Relaxed structures from a DFT study of interstitial H in amorphous Ga-Zn oxide (Ga:Zn = 5:1)

They can include metastable forms and reference structures, such as a clean host or a free molecule. Learned potentials proposed many of the starting structures, and made any amorphous part.

A periodic cell (Ga60HO102Zn12, charge -1), relaxed in r2SCAN:
175
Lattice="12.78 0 0 0 12.78 0 0 0 12.78" pbc="T T T"
O 12.051 0.094 0.025
Ga 1.419 5.965 0.033
O 12.373 5.364 0.132
Zn 9.134 4.002 0.161
O 7.236 5.196 0.31
Ga 10.02 8.661 0.267
Ga 7.209 9.266 0.647
O 10.796 10.357 0.608
O 4.831 2.145 0.787
O 8.115 2.399 0.791
O 10.769 2.707 0.83
Ga 12.421 3.607 0.859
O 0.736 9.499 0.925
O 2.23 12.564 0.94
O 8.445 7.898 0.959
Zn 4.33 4.072 1.375
Ga 7.957 12.372 1.368
Ga 0.518 0.121 1.465
O 2.246 3.946 1.501
O 9.741 5.33 1.499
Ga 8.15 6.208 1.538
Zn 3.997 0.476 1.566
Ga 6.468 2.246 1.614
H 1.99 3.011 1.599
Ga 4.591 7.483 1.565
O 1.411 6.58 1.849
O 11.111 8.176 1.77
O 7.75 10.614 1.844
O 6.124 8.371 2.055
O 9.466 0.238 2.179
Ga 9.579 2.115 2.208
O 4.392 5.851 2.247
Ga 1.47 8.408 2.187
Ga 11.765 9.928 2.238
O 6.652 0.536 2.281
O 0.714 1.778 2.332
Zn 11.086 6.372 2.324
O 3.318 8.685 2.256
O 12.539 4.311 2.606
O 12.362 11.815 2.63
O 5.885 3.518 2.787
Ga 1.571 5.061 3.002
O 4.5 11.918 2.985
O 7.32 6.174 3.179
O 3.724 1.733 3.296
O 8.653 3.311 3.385
O 0.326 9.1 3.454
Ga 8.538 10.404 3.491
O 10.339 10.596 3.467
Ga 10.809 12.474 3.507
O 10.919 1.679 3.579
Ga 1.985 1.712 3.729
Ga 12.249 2.888 3.826
Ga 6.751 7.909 3.803
Ga 7.083 4.477 3.894
O 2.986 4.315 4.046
Ga 3.843 8.937 4.043
Ga 5.932 12.73 3.961
O 8.447 8.671 4.098
Zn 4.315 5.791 4.218
O 10.766 6.573 4.278
Ga 4.737 2.836 4.432
O 7.48 11.662 4.432
Ga 3.32 11.896 4.387
O 5.546 9.328 4.535
O 1.76 0.095 4.608
O 2.692 10.202 4.695
O 6.279 1.647 4.796
O 0.894 5.553 4.753
O 3.325 7.333 4.757
O 0.988 2.748 4.85
Ga 9.451 3.569 5.026
O 5.525 4.481 5.059
Ga 9.872 7.959 5.089
Ga 0.933 9.698 5.066
O 11.238 3.885 5.169
Ga 11.945 5.594 5.273
O 10.47 12.428 5.397
O 8.177 4.813 5.494
O 6.317 7.221 5.52
O 4.596 12.536 5.54
Ga 2.058 4.217 5.691
O 11.216 8.887 5.952
O 0.15 11.061 5.954
O 9.059 2.133 6.097
O 3.659 2.602 6.064
O 1.137 8.214 6.171
Ga 7.603 11.415 6.244
Ga 0.827 12.721 6.262
Ga 7.245 1.666 6.394
Ga 5.669 8.839 6.421
Zn 10.961 10.802 6.434
Ga 7.486 6.188 6.512
Ga 10.456 1.011 6.585
Ga 2.732 7.212 6.593
O 8.942 7.383 6.624
O 8.973 10.287 6.614
Ga 3.917 0.939 6.816
O 12.345 1.257 6.835
O 3.206 5.403 6.772
Zn 5.028 4.387 7.031
O 11.864 6.201 7.034
O 6.123 10.581 6.963
Ga 12.359 7.992 7.094
O 3.999 8.523 7.118
O 7.275 0.071 7.299
O 1.149 4.029 7.308
O 2.276 0.118 7.37
O 6.344 2.819 7.401
Ga 8.509 8.871 7.689
O 6.335 5.718 7.883
Ga 0.035 2.686 7.964
O 6.773 8.371 8.014
O 9.926 0.893 8.339
O 11.747 11.401 8.311
O 4.594 0.363 8.448
O 11.189 3.529 8.417
Ga 5.803 11.694 8.442
Ga 11.202 5.352 8.54
O 2.075 7.596 8.542
Ga 2.6 3.898 8.61
O 1.863 10.388 8.746
O 12.148 8.56 8.812
Ga 3.311 9.12 8.752
O 4.422 3.701 8.87
O 9.673 6.291 9.044
Ga 2.907 12.056 8.985
O 1.448 2.442 9.123
Ga 5.979 7.099 9.071
Ga 6.167 2.978 9.202
Ga 0.1 10.241 9.152
O 4.297 10.729 9.219
Zn 9.6 2.606 9.294
O 9.201 9.356 9.289
Ga 11.038 12.696 9.391
O 7.97 3.712 9.476
Ga 1.267 6.634 9.842
Zn 10.499 8.054 9.788
O 2.329 5.136 9.943
O 4.568 8.046 9.857
O 12.299 5.89 9.951
O 6.979 11.409 9.961
Ga 8.46 5.35 10.106
O 12.211 1.028 10.258
O 6.89 6.335 10.531
Ga 8.625 10.62 10.522
O 2.118 12.728 10.518
O 6.249 1.932 10.689
O 10.18 11.691 10.732
Ga 1.307 1.64 10.783
O 12.761 10.338 11.041
O 9.713 1.897 11.116
O 2.812 2.586 11.448
O 9.775 4.901 11.355
O 1.206 7.448 11.542
Ga 4.526 8.888 11.509
Zn 7.902 1.56 11.626
Zn 4.557 1.788 11.635
Ga 2.831 4.43 11.639
Ga 11.276 5.944 11.574
O 10.79 7.706 11.643
Ga 6.11 11.702 11.62
O 2.928 9.792 11.702
Ga 11.354 1.637 11.909
Ga 1.174 9.241 11.976
O 8.541 9.646 12.042
Ga 11.467 11.309 12.036
O 0.163 2.633 12.137
O 4.625 4.535 12.129
Ga 5.89 5.815 12.052
Zn 2.852 11.771 12.061
O 4.625 12.586 12.088
O 5.838 9.946 12.28
O 7.609 12.514 12.37
O 4.858 7.355 12.522

A periodic cell (Ga60HO102Zn12, charge -1), relaxed in HSE06:
175
Lattice="12.78 0 0 0 12.78 0 0 0 12.78" pbc="T T T"
Ga 1.403 5.973 0.03
O 12.048 0.095 0.053
O 12.36 5.372 0.111
Zn 9.124 4.02 0.175
O 7.231 5.213 0.299
Ga 10.016 8.677 0.258
O 10.814 10.359 0.594
Ga 7.207 9.272 0.651
O 4.833 2.135 0.793
O 8.107 2.402 0.791
O 10.754 2.718 0.83
Ga 12.392 3.631 0.839
O 8.441 7.906 0.95
O 0.739 9.486 0.915
O 2.227 12.568 0.943
Zn 4.321 4.065 1.395
Ga 7.958 12.373 1.37
Ga 0.526 0.13 1.487
O 2.241 3.936 1.495
O 9.716 5.345 1.516
Ga 8.127 6.224 1.531
Zn 3.975 0.493 1.589
Ga 6.466 2.236 1.618
H 1.965 3.012 1.611
Ga 4.595 7.476 1.564
O 1.405 6.583 1.842
O 11.098 8.2 1.765
O 7.75 10.617 1.846
O 6.123 8.369 2.057
O 9.461 0.243 2.18
Ga 9.573 2.116 2.209
Ga 1.471 8.408 2.181
O 3.319 8.68 2.24
Ga 11.764 9.94 2.233
O 6.66 0.533 2.288
O 4.4 5.852 2.252
Zn 11.019 6.419 2.348
O 0.738 1.765 2.378
O 12.546 4.29 2.589
O 12.361 11.818 2.635
O 5.894 3.507 2.789
Ga 1.549 5.059 2.985
O 4.501 11.931 2.993
O 7.31 6.179 3.174
O 3.732 1.743 3.315
O 8.647 3.306 3.384
O 0.334 9.112 3.444
Ga 8.54 10.402 3.488
O 10.333 10.608 3.454
Ga 10.807 12.48 3.505
O 10.922 1.678 3.566
Ga 2.003 1.743 3.777
Ga 12.258 2.878 3.812
Ga 6.751 7.914 3.804
Ga 7.077 4.484 3.885
O 2.945 4.318 4.033
Ga 3.848 8.954 4.018
Ga 5.944 12.717 3.963
O 8.446 8.675 4.103
Zn 4.281 5.777 4.225
O 10.743 6.587 4.295
O 7.482 11.648 4.437
Ga 3.327 11.907 4.394
Ga 4.773 2.807 4.454
O 5.545 9.327 4.533
O 1.784 0.117 4.639
O 0.863 5.564 4.738
O 3.328 7.361 4.733
O 2.693 10.214 4.667
O 6.3 1.625 4.804
O 0.974 2.768 4.872
Ga 9.439 3.567 5.02
O 5.519 4.472 5.046
O 11.223 3.889 5.141
Ga 9.854 7.967 5.116
Ga 0.942 9.706 5.055
Ga 11.921 5.593 5.265
O 10.482 12.43 5.397
O 8.169 4.816 5.482
O 6.32 7.231 5.517
O 4.611 12.522 5.543
Ga 2.036 4.267 5.683
O 11.21 8.884 5.958
O 0.164 11.062 5.953
O 9.07 2.133 6.097
O 3.692 2.575 6.062
O 1.138 8.228 6.168
Ga 7.609 11.408 6.246
Ga 0.839 12.717 6.277
Ga 7.261 1.658 6.402
Ga 5.662 8.84 6.414
Zn 10.969 10.802 6.434
Ga 7.468 6.182 6.506
Ga 10.467 1.011 6.582
Ga 2.737 7.235 6.563
O 8.922 7.379 6.639
O 8.971 10.275 6.62
O 3.215 5.44 6.694
Ga 3.932 0.919 6.818
O 12.355 1.257 6.833
Zn 5.001 4.377 7.02
O 11.868 6.202 7.026
O 6.14 10.57 6.974
Ga 12.365 7.993 7.086
O 3.994 8.535 7.112
O 7.295 0.064 7.295
O 1.204 4.014 7.327
O 2.288 0.11 7.383
O 6.362 2.817 7.399
Ga 8.488 8.871 7.696
Ga 0.042 2.696 7.938
O 6.314 5.718 7.87
O 6.759 8.359 8.011
O 9.953 0.903 8.338
O 11.759 11.405 8.315
O 4.606 0.338 8.445
O 11.21 3.542 8.409
Ga 11.214 5.362 8.538
O 2.077 7.591 8.54
Ga 5.804 11.671 8.451
Ga 2.595 3.829 8.668
Ga 3.308 9.111 8.749
O 4.417 3.673 8.848
O 12.143 8.573 8.795
O 1.867 10.382 8.755
Ga 2.915 12.045 8.991
O 1.41 2.419 9.135
O 9.687 6.285 9.054
Ga 5.97 7.09 9.066
Ga 6.182 2.982 9.192
Ga 0.105 10.242 9.152
O 4.297 10.715 9.217
Zn 9.62 2.611 9.299
O 9.18 9.345 9.295
Ga 11.043 12.692 9.394
O 7.985 3.719 9.461
Ga 1.289 6.62 9.841
Zn 10.504 8.063 9.778
O 2.335 5.116 9.95
O 12.307 5.903 9.945
O 4.567 8.041 9.857
O 6.984 11.403 9.967
Ga 8.462 5.35 10.104
O 12.213 0.985 10.301
O 6.876 6.311 10.517
Ga 8.63 10.617 10.524
O 2.128 12.721 10.52
O 6.256 1.964 10.691
O 10.189 11.678 10.727
Ga 1.296 1.618 10.795
O 12.771 10.339 11.04
O 9.722 1.89 11.116
O 2.808 2.582 11.422
O 9.767 4.913 11.362
O 1.217 7.447 11.533
Ga 4.527 8.883 11.508
Zn 7.906 1.56 11.631
Zn 4.562 1.785 11.638
Ga 11.268 5.958 11.557
O 10.778 7.713 11.637
Ga 6.118 11.693 11.623
Ga 2.819 4.419 11.659
O 2.934 9.786 11.71
Ga 11.351 1.626 11.926
Ga 5.878 5.809 12.045
Ga 1.181 9.238 11.971
Ga 11.484 11.319 12.032
O 4.61 4.539 12.144
O 8.542 9.661 12.052
Zn 2.865 11.772 12.069
O 4.635 12.581 12.059
O 0.156 2.623 12.155
O 5.843 9.937 12.273
O 7.604 12.516 12.377
O 4.866 7.354 12.523
